Relaxed surfaces of Th5Sn3 (P63/mcm)

Miller indices refer to the conventional cell with roughly a = 9.3 Å, c = 6.5 Å. A slab's termination, or an adsorbate's site, needn't be the most stable one. Unless it was free, the lattice is the bulk crystal's, which may come from another functional.

A (10-10) slab with SnTh3 beyond the crystal's formula (10 Sn and 18 Th atoms), relaxed in r2SCAN:
28
Lattice="6.4831 0 0 0 9.4436 0 0 0 27.8019" pbc="T T F"
Th 1.621 1.401 8.102
Th 4.862 8.043 8.102
Th 0 4.722 8.482
Th 3.242 4.722 8.482
Sn 4.862 1.801 8.605
Sn 1.621 7.642 8.605
Sn 1.621 2.962 10.836
Sn 4.862 6.482 10.836
Th 0 0 11.094
Th 3.242 0 11.094
Th 4.862 3.439 11.747
Th 1.621 6.005 11.747
Sn 4.862 1.057 13.901
Th 1.621 2.265 13.901
Th 4.862 7.179 13.901
Sn 1.621 8.387 13.901
Th 4.862 3.439 16.055
Th 1.621 6.005 16.055
Th 0 0 16.708
Th 3.242 0 16.708
Sn 1.621 2.962 16.965
Sn 4.862 6.482 16.965
Sn 4.862 1.801 19.197
Sn 1.621 7.642 19.197
Th 0 4.722 19.32
Th 3.242 4.722 19.32
Th 1.621 1.401 19.7
Th 4.862 8.043 19.7

A (10-10) slab (24 Sn and 40 Th atoms), relaxed in r2SCAN:
64
Lattice="6.4831 0 0 0 18.8872 0 0 0 31.9768" pbc="T T F"
Sn 1.621 12.743 7.73
Sn 4.862 15.588 7.73
Th 4.862 12.487 7.817
Th 1.621 15.844 7.817
Th 1.621 10.715 10.122
Th 4.862 17.615 10.122
Th 1.621 1.454 10.155
Th 4.862 7.99 10.155
Th 0 14.165 10.469
Th 3.242 14.165 10.469
Th 0 4.722 10.569
Th 3.242 4.722 10.569
Sn 4.862 11.153 10.73
Sn 1.621 17.177 10.73
Sn 4.862 1.86 10.787
Sn 1.621 7.584 10.787
Sn 1.621 2.965 12.926
Sn 4.862 6.478 12.926
Sn 1.621 12.38 12.878
Sn 4.862 15.951 12.878
Th 0.009 0.026 13.213
Th 3.232 0.026 13.213
Th 3.251 9.417 13.213
Th 6.474 9.417 13.213
Th 4.862 12.88 13.771
Th 1.621 15.45 13.771
Th 4.862 3.455 13.886
Th 1.621 5.988 13.886
Sn 4.862 1.023 15.988
Th 1.621 2.231 15.988
Th 4.862 7.212 15.988
Sn 1.621 8.421 15.988
Sn 4.862 10.567 15.988
Th 1.621 11.772 15.988
Th 4.862 16.559 15.988
Sn 1.621 17.764 15.988
Th 4.862 3.455 18.091
Th 1.621 5.988 18.091
Th 4.862 12.88 18.206
Th 1.621 15.45 18.206
Th 0.009 0.026 18.764
Th 3.232 0.026 18.764
Th 3.251 9.417 18.764
Th 6.474 9.417 18.764
Sn 1.621 2.965 19.051
Sn 4.862 6.478 19.051
Sn 1.621 12.38 19.098
Sn 4.862 15.951 19.098
Sn 4.862 1.86 21.19
Sn 1.621 7.584 21.19
Sn 4.862 11.153 21.247
Sn 1.621 17.177 21.247
Th 0 4.722 21.407
Th 3.242 4.722 21.407
Th 0 14.165 21.507
Th 3.242 14.165 21.507
Th 1.621 1.454 21.822
Th 4.862 7.99 21.822
Th 1.621 10.715 21.854
Th 4.862 17.615 21.854
Th 4.862 12.487 24.16
Sn 1.621 12.743 24.247
Sn 4.862 15.588 24.247
Th 1.621 15.844 24.16

A (10-10) slab with Th8 beyond the crystal's formula (12 Sn and 28 Th atoms), relaxed in r2SCAN:
40
Lattice="6.4831 0 0 0 18.8872 0 0 0 23.7984" pbc="T T F"
Th 1.621 3.967 7.547
Th 4.862 5.64 7.59
Sn 4.862 15.415 7.722
Sn 1.621 12.79 7.773
Th 1.621 15.942 7.803
Th 4.862 12.269 7.86
Th 4.862 2.408 8.001
Th 1.621 7.188 8.062
Th 1.621 1.382 9.712
Th 4.862 17.766 9.813
Th 4.862 8.077 10.031
Th 1.621 10.626 10.066
Th 3.256 4.748 10.517
Th 6.468 4.748 10.517
Th 0.011 14.161 10.475
Th 3.231 14.161 10.475
Sn 1.621 17.162 10.751
Sn 4.862 11.215 10.866
Sn 4.862 1.868 11.077
Sn 1.621 7.572 11.149
Sn 4.862 16.037 12.649
Sn 1.621 2.853 12.722
Sn 1.621 12.394 12.932
Sn 4.862 6.447 13.048
Th 3.252 9.448 13.323
Th 6.472 9.448 13.323
Th 0.015 18.86 13.281
Th 3.227 18.86 13.281
Th 4.862 12.983 13.732
Th 1.621 15.532 13.767
Th 1.621 5.843 13.986
Th 4.862 3.34 14.087
Th 4.862 16.42 15.736
Th 1.621 2.314 15.797
Th 1.621 11.34 15.938
Th 4.862 7.667 15.995
Sn 4.862 10.819 16.026
Sn 1.621 8.194 16.076
Th 1.621 17.969 16.208
Th 4.862 0.754 16.252

A (10-10) slab with Sn2Th6 beyond the crystal's formula (14 Sn and 26 Th atoms), relaxed in r2SCAN:
40
Lattice="9.4436 0 0 0 12.9662 0 0 0 23.7984" pbc="T T F"
Th 5.37 1.633 7.475
Sn 3.675 4.608 7.739
Sn 5.96 8.093 7.694
Sn 3.687 11.596 7.714
Th 2.828 8.059 7.907
Th 2.158 1.614 7.992
Th 6.953 4.984 7.982
Th 6.959 11.219 7.965
Th 8.1 1.636 9.792
Th 1.242 4.884 9.929
Th 8.231 8.093 9.924
Th 1.223 11.314 9.851
Th 4.743 3.248 10.532
Th 4.722 6.476 10.48
Th 4.738 9.726 10.452
Th 4.745 12.963 10.509
Sn 1.843 8.1 10.903
Sn 1.793 1.627 11.039
Sn 7.648 4.861 11.007
Sn 7.637 11.348 10.988
Sn 6.528 1.618 12.81
Sn 6.517 8.105 12.792
Sn 2.929 11.339 12.759
Sn 2.879 4.866 12.895
Th 9.42 0.003 13.289
Th 9.427 3.24 13.347
Th 0 6.49 13.319
Th 9.423 9.718 13.266
Th 3.499 1.652 13.947
Th 5.934 4.874 13.875
Th 3.479 8.082 13.869
Th 6.065 11.33 14.007
Th 7.206 1.748 15.834
Th 7.212 7.982 15.817
Th 2.564 11.352 15.807
Th 1.894 4.907 15.892
Sn 1.034 1.371 16.084
Sn 8.205 4.874 16.104
Sn 1.047 8.358 16.06
Th 8.796 11.333 16.323
